Relaxed structures from a DFT study of an adlayer of C6H6 on Si/Ti-terminated C54-TiSi2(131) (axes a < b < c)

They can include metastable forms and reference structures, such as a clean host or a free molecule. Learned potentials proposed many of the starting structures, and made any amorphous part.

A slab (C6H6Si80Ti40), relaxed in rev-vdW-DF2 with the first 60 atoms held:
132
Lattice="15.1954 0 0 -5.8496 12.1247 0 0 0 27.5" pbc="T T F"
Si 11.738 0.119 6.04
Si 14.413 0.924 6
Ti 1.853 1.734 6.02
Si 4.489 2.544 6.04
Si 7.165 3.349 6
Ti 9.801 4.159 6.02
Si 12.437 4.969 6.04
Si -0.084 5.774 6
Ti 2.553 6.584 6.02
Si 5.189 7.394 6.04
Si 7.864 8.199 6
Ti 10.5 9.009 6.02
Si -2.059 9.819 6.04
Si 0.616 10.623 6
Ti 3.252 11.434 6.02
Si 3.791 0.17 6.575
Ti 6.427 0.98 6.595
Si 9.063 1.79 6.615
Si 11.738 2.595 6.575
Ti -0.821 3.405 6.595
Si 1.815 4.215 6.615
Si 4.49 5.019 6.575
Ti 7.126 5.83 6.595
Si 9.763 6.64 6.615
Si -2.758 7.444 6.575
Ti -0.122 8.255 6.595
Si 2.514 9.065 6.615
Si 5.189 9.869 6.575
Ti 7.826 10.679 6.595
Si -4.734 11.49 6.615
Si 10.264 0.332 8.302
Ti 12.9 1.142 8.322
Si 0.341 1.952 8.342
Si 3.016 2.757 8.302
Ti 5.652 3.567 8.322
Si 8.288 4.377 8.342
Si 10.963 5.181 8.302
Ti -1.596 5.992 8.322
Si 1.04 6.802 8.342
Si 3.715 7.606 8.302
Ti 6.351 8.417 8.322
Si 8.988 9.227 8.342
Si -3.533 10.031 8.302
Ti -0.897 10.842 8.322
Si 1.74 11.652 8.342
Ti 2.279 0.388 8.898
Si 4.915 1.198 8.918
Si 7.59 2.002 8.878
Ti 10.226 2.812 8.898
Si 12.862 3.623 8.918
Si 0.342 4.427 8.878
Ti 2.978 5.237 8.898
Si 5.614 6.048 8.918
Si 8.289 6.852 8.878
Ti 10.925 7.662 8.898
Si -1.634 8.473 8.918
Si 1.041 9.277 8.878
Ti 3.677 10.087 8.898
Si 6.313 10.898 8.918
Si 8.988 11.702 8.878
Si 14.054 2.163 10.622
Si 6.797 4.578 10.622
Si -0.444 7.002 10.62
Si 7.502 9.434 10.631
Si 0.261 11.862 10.625
Ti 8.728 0.556 10.675
Si 11.375 1.381 10.681
Ti 1.478 2.972 10.681
Si 4.116 3.799 10.678
Ti 9.416 5.407 10.675
Si 12.061 6.229 10.696
Ti 2.177 7.828 10.672
Si 4.817 8.656 10.68
Ti 10.128 10.257 10.685
Si -2.44 11.071 10.694
Si 3.451 1.439 11.174
Ti 6.074 2.208 11.206
Si 11.388 3.879 11.19
Ti -1.184 4.642 11.243
Si 4.149 6.294 11.169
Ti 6.768 7.052 11.176
Si -3.108 8.709 11.217
Ti -0.452 9.485 11.157
Si 4.852 11.154 11.173
Ti 7.481 11.912 11.21
Si 0.722 0.605 11.292
Si 8.67 3.039 11.271
Si 1.419 5.463 11.279
Si 9.398 7.888 11.27
Si 2.134 10.317 11.258
Si 10.011 1.567 12.897
Ti 12.526 2.393 12.891
Si 2.764 3.994 12.899
Ti 5.273 4.81 12.882
Si 10.671 6.44 12.932
Ti -1.938 7.216 12.891
Si 3.461 8.845 12.903
Ti 5.967 9.669 12.872
Si -3.773 11.236 12.929
Ti -1.268 12.075 12.873
Si 7.178 0.739 12.963
Si -0.066 3.158 12.974
Si 7.873 5.607 12.994
Si 0.614 8.018 12.961
Si 8.547 10.43 12.985
Ti 1.963 1.644 13.436
Ti 9.88 4.07 13.438
Ti 2.658 6.501 13.438
Si 7.848 8.042 13.383
Si -1.788 9.654 13.446
Ti 3.356 11.349 13.44
Si 14.491 0.792 13.513
Si 4.628 2.392 13.514
Si 7.23 3.213 13.47
Si 12.503 4.843 13.537
Si 0.022 5.648 13.499
Si 5.334 7.255 13.517
Si 0.705 10.48 13.47
Si 6.047 12.101 13.528
Ti 10.525 8.923 13.852
C 10.297 7.525 15.842
C 9.19 8.404 15.848
C 9.393 9.804 15.802
C -4.486 10.318 15.844
H 8.539 10.482 15.824
H 10.133 6.448 15.859
H -2.733 7.366 15.887
C -3.59 8.043 15.869
C -3.393 9.438 15.915
H -4.325 11.395 15.874
H 8.182 8.004 15.953
H -2.381 9.837 15.996

A slab (C6H6Si80Ti40), relaxed in rev-vdW-DF2 with the first 60 atoms held:
132
Lattice="15.1954 0 0 -5.8496 12.1247 0 0 0 27.5" pbc="T T F"
Si 11.738 0.119 6.04
Si 14.413 0.924 6
Ti 1.853 1.734 6.02
Si 4.489 2.544 6.04
Si 7.165 3.349 6
Ti 9.801 4.159 6.02
Si 12.437 4.969 6.04
Si -0.084 5.774 6
Ti 2.553 6.584 6.02
Si 5.189 7.394 6.04
Si 7.864 8.199 6
Ti 10.5 9.009 6.02
Si -2.059 9.819 6.04
Si 0.616 10.623 6
Ti 3.252 11.434 6.02
Si 3.791 0.17 6.575
Ti 6.427 0.98 6.595
Si 9.063 1.79 6.615
Si 11.738 2.595 6.575
Ti -0.821 3.405 6.595
Si 1.815 4.215 6.615
Si 4.49 5.019 6.575
Ti 7.126 5.83 6.595
Si 9.763 6.64 6.615
Si -2.758 7.444 6.575
Ti -0.122 8.255 6.595
Si 2.514 9.065 6.615
Si 5.189 9.869 6.575
Ti 7.826 10.679 6.595
Si -4.734 11.49 6.615
Si 10.264 0.332 8.302
Ti 12.9 1.142 8.322
Si 0.341 1.952 8.342
Si 3.016 2.757 8.302
Ti 5.652 3.567 8.322
Si 8.288 4.377 8.342
Si 10.963 5.181 8.302
Ti -1.596 5.992 8.322
Si 1.04 6.802 8.342
Si 3.715 7.606 8.302
Ti 6.351 8.417 8.322
Si 8.988 9.227 8.342
Si -3.533 10.031 8.302
Ti -0.897 10.842 8.322
Si 1.74 11.652 8.342
Ti 2.279 0.388 8.898
Si 4.915 1.198 8.918
Si 7.59 2.002 8.878
Ti 10.226 2.812 8.898
Si 12.862 3.623 8.918
Si 0.342 4.427 8.878
Ti 2.978 5.237 8.898
Si 5.614 6.048 8.918
Si 8.289 6.852 8.878
Ti 10.925 7.662 8.898
Si -1.634 8.473 8.918
Si 1.041 9.277 8.878
Ti 3.677 10.087 8.898
Si 6.313 10.898 8.918
Si 8.988 11.702 8.878
Si 14.052 2.159 10.631
Si 6.81 4.587 10.625
Si -0.442 7.013 10.623
Si 7.496 9.428 10.622
Si 0.255 11.851 10.619
Ti 8.726 0.553 10.672
Si 11.366 1.381 10.681
Ti 1.481 2.982 10.685
Si 4.109 3.796 10.693
Ti 9.428 5.406 10.675
Si 12.075 6.231 10.681
Ti 2.177 7.822 10.681
Si 4.816 8.649 10.678
Ti 10.116 10.257 10.675
Si -2.435 11.079 10.695
Si 3.44 1.434 11.217
Ti 6.097 2.21 11.157
Si 11.402 3.879 11.173
Ti -1.166 4.637 11.21
Si 4.15 6.289 11.174
Ti 6.774 7.058 11.206
Si -3.108 8.729 11.19
Ti -0.485 9.491 11.243
Si 4.849 11.144 11.169
Ti 7.468 11.902 11.177
Si 0.752 0.613 11.27
Si 8.683 3.042 11.258
Si 1.422 5.455 11.291
Si 9.369 7.889 11.271
Si 2.118 10.312 11.279
Si 10.011 1.57 12.903
Ti 12.516 2.394 12.872
Si 2.776 3.961 12.928
Ti 5.281 4.801 12.874
Si 10.711 6.417 12.897
Ti -1.971 7.243 12.891
Si 3.463 8.844 12.899
Ti 5.972 9.661 12.882
Si -3.825 11.291 12.933
Ti -1.238 12.066 12.891
Si 7.164 0.744 12.961
Si -0.098 3.155 12.985
Si 7.878 5.589 12.963
Si 0.633 8.008 12.974
Si 8.573 10.457 12.994
Si 14.397 0.767 13.384
Si 4.761 2.38 13.445
Ti 9.905 4.074 13.44
Ti 2.663 6.494 13.436
Ti 10.58 8.92 13.438
Ti 3.358 11.351 13.438
Si 7.254 3.206 13.47
Si 12.597 4.826 13.528
Si -0.006 5.641 13.513
Si 5.326 7.242 13.514
Si 7.929 8.063 13.469
Si -1.992 9.693 13.536
Si 0.722 10.498 13.498
Si 6.033 12.105 13.518
Ti 1.879 1.648 13.853
C 1.656 0.251 15.844
C 0.748 2.528 15.805
C 2.065 3.044 15.846
H -0.106 3.206 15.827
H 3.821 0.094 15.89
C 2.963 0.77 15.872
C 0.548 1.129 15.852
C 3.159 2.166 15.916
H 2.224 4.122 15.876
H -4.357 11.298 15.861
H 14.736 0.726 15.957
H 4.17 2.566 15.995

A slab (C6H6Si80Ti40), relaxed in rev-vdW-DF2 with the first 60 atoms held:
132
Lattice="15.1954 0 0 -5.8496 12.1247 0 0 0 27.5" pbc="T T F"
Si 11.738 0.119 6.04
Si 14.413 0.924 6
Ti 1.853 1.734 6.02
Si 4.489 2.544 6.04
Si 7.165 3.349 6
Ti 9.801 4.159 6.02
Si 12.437 4.969 6.04
Si -0.084 5.774 6
Ti 2.553 6.584 6.02
Si 5.189 7.394 6.04
Si 7.864 8.199 6
Ti 10.5 9.009 6.02
Si -2.059 9.819 6.04
Si 0.616 10.623 6
Ti 3.252 11.434 6.02
Si 3.791 0.17 6.575
Ti 6.427 0.98 6.595
Si 9.063 1.79 6.615
Si 11.738 2.595 6.575
Ti -0.821 3.405 6.595
Si 1.815 4.215 6.615
Si 4.49 5.019 6.575
Ti 7.126 5.83 6.595
Si 9.763 6.64 6.615
Si -2.758 7.444 6.575
Ti -0.122 8.255 6.595
Si 2.514 9.065 6.615
Si 5.189 9.869 6.575
Ti 7.826 10.679 6.595
Si -4.734 11.49 6.615
Si 10.264 0.332 8.302
Ti 12.9 1.142 8.322
Si 0.341 1.952 8.342
Si 3.016 2.757 8.302
Ti 5.652 3.567 8.322
Si 8.288 4.377 8.342
Si 10.963 5.181 8.302
Ti -1.596 5.992 8.322
Si 1.04 6.802 8.342
Si 3.715 7.606 8.302
Ti 6.351 8.417 8.322
Si 8.988 9.227 8.342
Si -3.533 10.031 8.302
Ti -0.897 10.842 8.322
Si 1.74 11.652 8.342
Ti 2.279 0.388 8.898
Si 4.915 1.198 8.918
Si 7.59 2.002 8.878
Ti 10.226 2.812 8.898
Si 12.862 3.623 8.918
Si 0.342 4.427 8.878
Ti 2.978 5.237 8.898
Si 5.614 6.048 8.918
Si 8.289 6.852 8.878
Ti 10.925 7.662 8.898
Si -1.634 8.473 8.918
Si 1.041 9.277 8.878
Ti 3.677 10.087 8.898
Si 6.313 10.898 8.918
Si 8.988 11.702 8.878
Si 14.046 2.155 10.624
Si 6.802 4.581 10.624
Si -0.447 7.007 10.628
Si 7.502 9.434 10.624
Si 0.251 11.858 10.625
Ti 8.723 0.551 10.682
Si 11.367 1.378 10.681
Ti 1.474 2.978 10.678
Si 4.121 3.804 10.683
Ti 9.423 5.402 10.68
Si 12.068 6.229 10.682
Ti 2.177 7.83 10.673
Si 4.816 8.651 10.685
Ti 10.124 10.251 10.68
Si -2.427 11.079 10.682
Si 3.45 1.448 11.181
Ti 6.072 2.21 11.218
Si 11.398 3.87 11.177
Ti -1.176 4.63 11.196
Si 4.141 6.295 11.2
Ti 6.784 7.059 11.187
Si -3.097 8.722 11.18
Ti -0.473 9.483 11.213
Si 4.847 11.145 11.175
Ti 7.472 11.908 11.21
Si 0.719 0.613 11.274
Si 8.667 3.039 11.278
Si 1.428 5.469 11.284
Si 9.37 7.89 11.273
Si 2.119 10.31 11.277
Si 10.007 1.569 12.905
Ti 12.522 2.382 12.889
Si 2.748 4 12.888
Ti 5.279 4.804 12.891
Si 10.707 6.42 12.904
Ti -1.975 7.239 12.889
Si 3.458 8.834 12.899
Ti 5.974 9.658 12.878
Si -3.789 11.267 12.902
Ti -1.273 12.084 12.89
Si 7.172 0.734 12.971
Si -0.076 3.162 12.972
Si 7.866 5.591 12.967
Si 0.635 8.007 12.961
Si 8.571 10.431 12.965
Ti 1.947 1.648 13.436
Ti 9.9 4.075 13.443
Ti 10.602 8.923 13.445
Ti 3.352 11.345 13.437
Si 14.485 0.782 13.482
Si 4.611 2.401 13.524
Si 7.247 3.213 13.491
Si 12.578 4.825 13.519
Si -0.05 5.609 13.452
Si 5.363 7.244 13.479
Si 7.927 8.056 13.494
Si -1.918 9.676 13.523
Si 0.691 10.483 13.499
Si 6.02 12.096 13.519
Ti 2.647 6.498 13.562
H 1.226 6.802 15.826
H 2.057 4.461 16.027
C 2.279 6.614 16.056
C 2.741 5.293 16.206
H 2.785 8.713 16.174
C 3.149 7.691 16.296
C 4.049 5.058 16.645
C 4.455 7.445 16.734
H 4.406 4.034 16.766
C 4.894 6.133 16.923
H 5.132 8.279 16.925
H 5.915 5.944 17.258

A slab (C6H6Si80Ti40), relaxed in rev-vdW-DF2 with the first 60 atoms held:
132
Lattice="15.1954 0 0 -5.8496 12.1247 0 0 0 27.5" pbc="T T F"
Si 11.738 0.119 6.04
Si 14.413 0.924 6
Ti 1.853 1.734 6.02
Si 4.489 2.544 6.04
Si 7.165 3.349 6
Ti 9.801 4.159 6.02
Si 12.437 4.969 6.04
Si -0.084 5.774 6
Ti 2.553 6.584 6.02
Si 5.189 7.394 6.04
Si 7.864 8.199 6
Ti 10.5 9.009 6.02
Si -2.059 9.819 6.04
Si 0.616 10.623 6
Ti 3.252 11.434 6.02
Si 3.791 0.17 6.575
Ti 6.427 0.98 6.595
Si 9.063 1.79 6.615
Si 11.738 2.595 6.575
Ti -0.821 3.405 6.595
Si 1.815 4.215 6.615
Si 4.49 5.019 6.575
Ti 7.126 5.83 6.595
Si 9.763 6.64 6.615
Si -2.758 7.444 6.575
Ti -0.122 8.255 6.595
Si 2.514 9.065 6.615
Si 5.189 9.869 6.575
Ti 7.826 10.679 6.595
Si -4.734 11.49 6.615
Si 10.264 0.332 8.302
Ti 12.9 1.142 8.322
Si 0.341 1.952 8.342
Si 3.016 2.757 8.302
Ti 5.652 3.567 8.322
Si 8.288 4.377 8.342
Si 10.963 5.181 8.302
Ti -1.596 5.992 8.322
Si 1.04 6.802 8.342
Si 3.715 7.606 8.302
Ti 6.351 8.417 8.322
Si 8.988 9.227 8.342
Si -3.533 10.031 8.302
Ti -0.897 10.842 8.322
Si 1.74 11.652 8.342
Ti 2.279 0.388 8.898
Si 4.915 1.198 8.918
Si 7.59 2.002 8.878
Ti 10.226 2.812 8.898
Si 12.862 3.623 8.918
Si 0.342 4.427 8.878
Ti 2.978 5.237 8.898
Si 5.614 6.048 8.918
Si 8.289 6.852 8.878
Ti 10.925 7.662 8.898
Si -1.634 8.473 8.918
Si 1.041 9.277 8.878
Ti 3.677 10.087 8.898
Si 6.313 10.898 8.918
Si 8.988 11.702 8.878
Si 14.044 2.153 10.618
Ti 1.467 2.963 10.639
Si -0.458 7.009 10.625
Si 7.519 9.436 10.611
Ti 10.142 10.249 10.646
Si 0.251 11.86 10.617
Ti 8.723 0.551 10.671
Si 11.37 1.382 10.674
Si 4.12 3.777 10.668
Si 6.785 4.603 10.656
Ti 9.429 5.4 10.673
Si 12.071 6.224 10.676
Ti 2.177 7.828 10.691
Si 4.814 8.652 10.69
Si -2.423 11.064 10.671
Si 3.437 1.43 11.176
Ti 6.066 2.209 11.231
Si 11.395 3.872 11.182
Ti -1.174 4.629 11.209
Si 1.395 5.452 11.248
Si 4.12 6.233 11.171
Si -3.094 8.712 11.179
Ti -0.47 9.48 11.216
Si 4.834 11.146 11.182
Ti 7.461 11.909 11.219
Si 0.712 0.606 11.268
Si 8.652 3.045 11.274
Ti 6.771 7.078 11.293
Si 9.377 7.895 11.28
Si 2.119 10.321 11.253
Si 2.674 3.948 12.804
Ti 6.012 9.702 12.846
Si 10.012 1.573 12.878
Ti 12.528 2.387 12.889
Si 10.714 6.41 12.897
Ti -1.969 7.231 12.89
Si 8.626 10.477 12.946
Si -3.788 11.253 12.869
Ti -1.269 12.06 12.873
Si 7.162 0.713 12.958
Si -0.06 3.157 12.954
Si 7.923 5.596 12.968
Si 0.632 8.009 12.974
Si 3.36 8.882 12.951
Ti 5.189 4.846 13.082
Ti 1.935 1.617 13.433
Si 7.287 3.192 13.428
Ti 9.887 4.068 13.443
Si 5.188 7.388 13.421
Si 8.063 8.135 13.442
Ti 10.614 8.917 13.446
Si 14.487 0.798 13.484
Si 4.52 2.364 13.465
Si 12.567 4.823 13.533
Si -0.033 5.613 13.47
Ti 2.664 6.451 13.49
Si -1.91 9.664 13.529
Si 0.689 10.477 13.511
Ti 3.344 11.369 13.453
Si 6.011 12.114 13.532
C 3.604 5.06 15.389
C 5.259 7.375 15.447
H 2.99 4.17 15.533
C 5.037 4.903 15.563
C 5.843 6.026 15.581
C 3.805 7.473 15.715
H 5.443 3.931 15.84
H 6.911 5.941 15.788
C 3.027 6.327 15.758
H 5.867 8.187 15.857
H 3.389 8.435 16.018
H 1.98 6.377 16.076

A slab (C6H6Si80Ti40), relaxed in rev-vdW-DF2 with the first 60 atoms held:
132
Lattice="15.1954 0 0 -5.8496 12.1247 0 0 0 27.5" pbc="T T F"
Si 11.738 0.119 6.04
Si 14.413 0.924 6
Ti 1.853 1.734 6.02
Si 4.489 2.544 6.04
Si 7.165 3.349 6
Ti 9.801 4.159 6.02
Si 12.437 4.969 6.04
Si -0.084 5.774 6
Ti 2.553 6.584 6.02
Si 5.189 7.394 6.04
Si 7.864 8.199 6
Ti 10.5 9.009 6.02
Si -2.059 9.819 6.04
Si 0.616 10.623 6
Ti 3.252 11.434 6.02
Si 3.791 0.17 6.575
Ti 6.427 0.98 6.595
Si 9.063 1.79 6.615
Si 11.738 2.595 6.575
Ti -0.821 3.405 6.595
Si 1.815 4.215 6.615
Si 4.49 5.019 6.575
Ti 7.126 5.83 6.595
Si 9.763 6.64 6.615
Si -2.758 7.444 6.575
Ti -0.122 8.255 6.595
Si 2.514 9.065 6.615
Si 5.189 9.869 6.575
Ti 7.826 10.679 6.595
Si -4.734 11.49 6.615
Si 10.264 0.332 8.302
Ti 12.9 1.142 8.322
Si 0.341 1.952 8.342
Si 3.016 2.757 8.302
Ti 5.652 3.567 8.322
Si 8.288 4.377 8.342
Si 10.963 5.181 8.302
Ti -1.596 5.992 8.322
Si 1.04 6.802 8.342
Si 3.715 7.606 8.302
Ti 6.351 8.417 8.322
Si 8.988 9.227 8.342
Si -3.533 10.031 8.302
Ti -0.897 10.842 8.322
Si 1.74 11.652 8.342
Ti 2.279 0.388 8.898
Si 4.915 1.198 8.918
Si 7.59 2.002 8.878
Ti 10.226 2.812 8.898
Si 12.862 3.623 8.918
Si 0.342 4.427 8.878
Ti 2.978 5.237 8.898
Si 5.614 6.048 8.918
Si 8.289 6.852 8.878
Ti 10.925 7.662 8.898
Si -1.634 8.473 8.918
Si 1.041 9.277 8.878
Ti 3.677 10.087 8.898
Si 6.313 10.898 8.918
Si 8.988 11.702 8.878
Si 11.41 1.372 10.628
Si 14.064 2.162 10.62
Si 6.787 4.578 10.618
Si -0.455 7.009 10.625
Si 7.501 9.426 10.629
Si 0.24 11.851 10.588
Ti 8.736 0.539 10.652
Ti 1.475 2.982 10.673
Si 4.118 3.8 10.691
Ti 9.418 5.399 10.698
Si 12.047 6.229 10.701
Ti 2.171 7.832 10.689
Si 4.811 8.657 10.706
Ti 10.118 10.248 10.678
Si -2.44 11.076 10.681
Si 3.435 1.449 11.186
Si 11.405 3.871 11.174
Ti -1.176 4.637 11.188
Si 4.143 6.301 11.177
Ti 6.771 7.058 11.226
Si -3.106 8.716 11.176
Ti -0.481 9.48 11.206
Si 4.863 11.149 11.217
Ti 7.494 11.91 11.184
Si 0.733 0.613 11.258
Ti 6.083 2.192 11.297
Si 8.656 3.017 11.294
Si 1.416 5.467 11.263
Si 9.372 7.881 11.291
Si 2.121 10.315 11.286
Si 10.113 1.52 12.704
Si 7.161 0.604 12.919
Ti 12.54 2.376 12.877
Si 2.736 3.999 12.907
Ti 5.241 4.836 12.884
Ti -1.981 7.234 12.889
Ti 5.992 9.654 12.906
Si -3.799 11.27 12.915
Ti -1.278 12.084 12.87
Si -0.081 3.175 12.956
Si 7.863 5.628 13.029
Si 10.694 6.399 12.973
Si 0.633 8.016 12.976
Si 3.444 8.888 12.968
Si 8.565 10.439 12.961
Si 7.211 3.319 13.392
Ti 2.649 6.508 13.441
Ti 10.6 8.916 13.449
Si 14.494 0.77 13.471
Ti 1.931 1.647 13.45
Si 4.537 2.408 13.546
Ti 9.866 3.986 13.474
Si 12.595 4.821 13.506
Si -0.028 5.626 13.478
Si 5.319 7.263 13.533
Si 7.946 8.078 13.524
Si -1.947 9.68 13.507
Si 0.589 10.436 13.502
Ti 3.341 11.442 13.567
Si 6.125 12.077 13.551
C 7.949 1.038 14.92
C 8.175 2.562 14.982
H 6.923 0.801 15.261
C 9.598 2.968 15.334
C 8.947 0.185 15.582
H 9.694 4.051 15.635
H 7.504 2.991 15.757
H 2.746 11.327 15.946
C 10.421 2.077 16.08
C 10.113 0.735 16.186
H 11.338 2.468 16.526
H 10.78 0.066 16.733

A slab (C12H12Si80Ti40), relaxed in rev-vdW-DF2 with the first 60 atoms held:
144
Lattice="15.1954 0 0 -5.8496 12.1247 0 0 0 27.5" pbc="T T F"
Si 11.738 0.119 6.04
Si 14.413 0.924 6
Ti 1.853 1.734 6.02
Si 4.489 2.544 6.04
Si 7.165 3.349 6
Ti 9.801 4.159 6.02
Si 12.437 4.969 6.04
Si -0.084 5.774 6
Ti 2.553 6.584 6.02
Si 5.189 7.394 6.04
Si 7.864 8.199 6
Ti 10.5 9.009 6.02
Si -2.059 9.819 6.04
Si 0.616 10.623 6
Ti 3.252 11.434 6.02
Si 3.791 0.17 6.575
Ti 6.427 0.98 6.595
Si 9.063 1.79 6.615
Si 11.738 2.595 6.575
Ti -0.821 3.405 6.595
Si 1.815 4.215 6.615
Si 4.49 5.019 6.575
Ti 7.126 5.83 6.595
Si 9.763 6.64 6.615
Si -2.758 7.444 6.575
Ti -0.122 8.255 6.595
Si 2.514 9.065 6.615
Si 5.189 9.869 6.575
Ti 7.826 10.679 6.595
Si -4.734 11.49 6.615
Si 10.264 0.332 8.302
Ti 12.9 1.142 8.322
Si 0.341 1.952 8.342
Si 3.016 2.757 8.302
Ti 5.652 3.567 8.322
Si 8.288 4.377 8.342
Si 10.963 5.181 8.302
Ti -1.596 5.992 8.322
Si 1.04 6.802 8.342
Si 3.715 7.606 8.302
Ti 6.351 8.417 8.322
Si 8.988 9.227 8.342
Si -3.533 10.031 8.302
Ti -0.897 10.842 8.322
Si 1.74 11.652 8.342
Ti 2.279 0.388 8.898
Si 4.915 1.198 8.918
Si 7.59 2.002 8.878
Ti 10.226 2.812 8.898
Si 12.862 3.623 8.918
Si 0.342 4.427 8.878
Ti 2.978 5.237 8.898
Si 5.614 6.048 8.918
Si 8.289 6.852 8.878
Ti 10.925 7.662 8.898
Si -1.634 8.473 8.918
Si 1.041 9.277 8.878
Ti 3.677 10.087 8.898
Si 6.313 10.898 8.918
Si 8.988 11.702 8.878
Si 14.061 2.163 10.63
Si 6.816 4.596 10.622
Si -0.446 7.006 10.617
Si 7.505 9.423 10.615
Si 0.259 11.855 10.627
Ti 8.73 0.559 10.676
Si 11.354 1.372 10.691
Ti 1.486 2.986 10.678
Si 4.116 3.8 10.694
Ti 9.431 5.401 10.676
Si 12.069 6.226 10.678
Ti 2.168 7.828 10.678
Si 4.806 8.648 10.694
Ti 10.121 10.257 10.666
Si -2.435 11.083 10.694
Ti 7.489 11.902 11.134
Si 3.445 1.446 11.213
Ti 6.106 2.214 11.16
Si 11.404 3.87 11.166
Ti -1.166 4.638 11.205
Si 4.139 6.297 11.185
Ti 6.763 7.068 11.243
Si -3.106 8.727 11.177
Ti -0.488 9.482 11.2
Si 4.837 11.128 11.201
Si 0.766 0.615 11.256
Si 8.683 3.034 11.274
Si 1.423 5.453 11.288
Si 9.37 7.888 11.277
Si 2.152 10.312 11.27
Si 10.023 1.536 12.923
Ti 12.521 2.378 12.859
Si 2.782 3.956 12.922
Ti 5.284 4.81 12.876
Si 10.718 6.416 12.894
Ti -1.974 7.244 12.881
Si 3.425 8.865 12.936
Ti 6.01 9.64 12.88
Si -3.815 11.288 12.928
Ti -1.247 12.08 12.877
Si 7.137 0.741 12.985
Si -0.098 3.16 12.976
Si 7.888 5.59 12.973
Si 0.629 8.028 13.002
Si 8.566 10.461 12.995
Si 14.431 0.768 13.359
Ti 9.916 4.069 13.428
Ti 2.639 6.489 13.427
Ti 10.594 8.921 13.431
Si 0.621 10.465 13.387
Si 6.144 12.079 13.434
Si 4.799 2.377 13.466
Si 7.272 3.219 13.496
Si 12.598 4.814 13.522
Si -0.013 5.644 13.499
Si 5.252 7.262 13.533
Si 7.967 8.078 13.489
Si -1.962 9.698 13.537
Ti 1.872 1.65 13.846
Ti 3.281 11.351 13.855
C 7.996 0.104 15.799
C 1.62 0.265 15.839
C 9.309 0.627 15.839
H 7.139 0.778 15.813
C 0.524 1.157 15.835
C 0.741 2.554 15.784
C 2.064 3.053 15.83
H -0.105 3.242 15.798
C 3.065 9.955 15.841
C 1.953 10.828 15.847
H 3.782 0.08 15.884
C 2.933 0.768 15.87
H 14.706 0.768 15.93
H 9.464 1.706 15.863
C 3.146 2.161 15.912
H 2.238 4.128 15.855
H 2.907 8.877 15.856
H 5.232 9.81 15.884
C 4.37 10.481 15.868
H -4.408 11.314 15.853
C 4.558 11.878 15.911
H 11.416 0.16 15.983
H 4.161 2.55 15.994
H 0.947 10.42 15.953
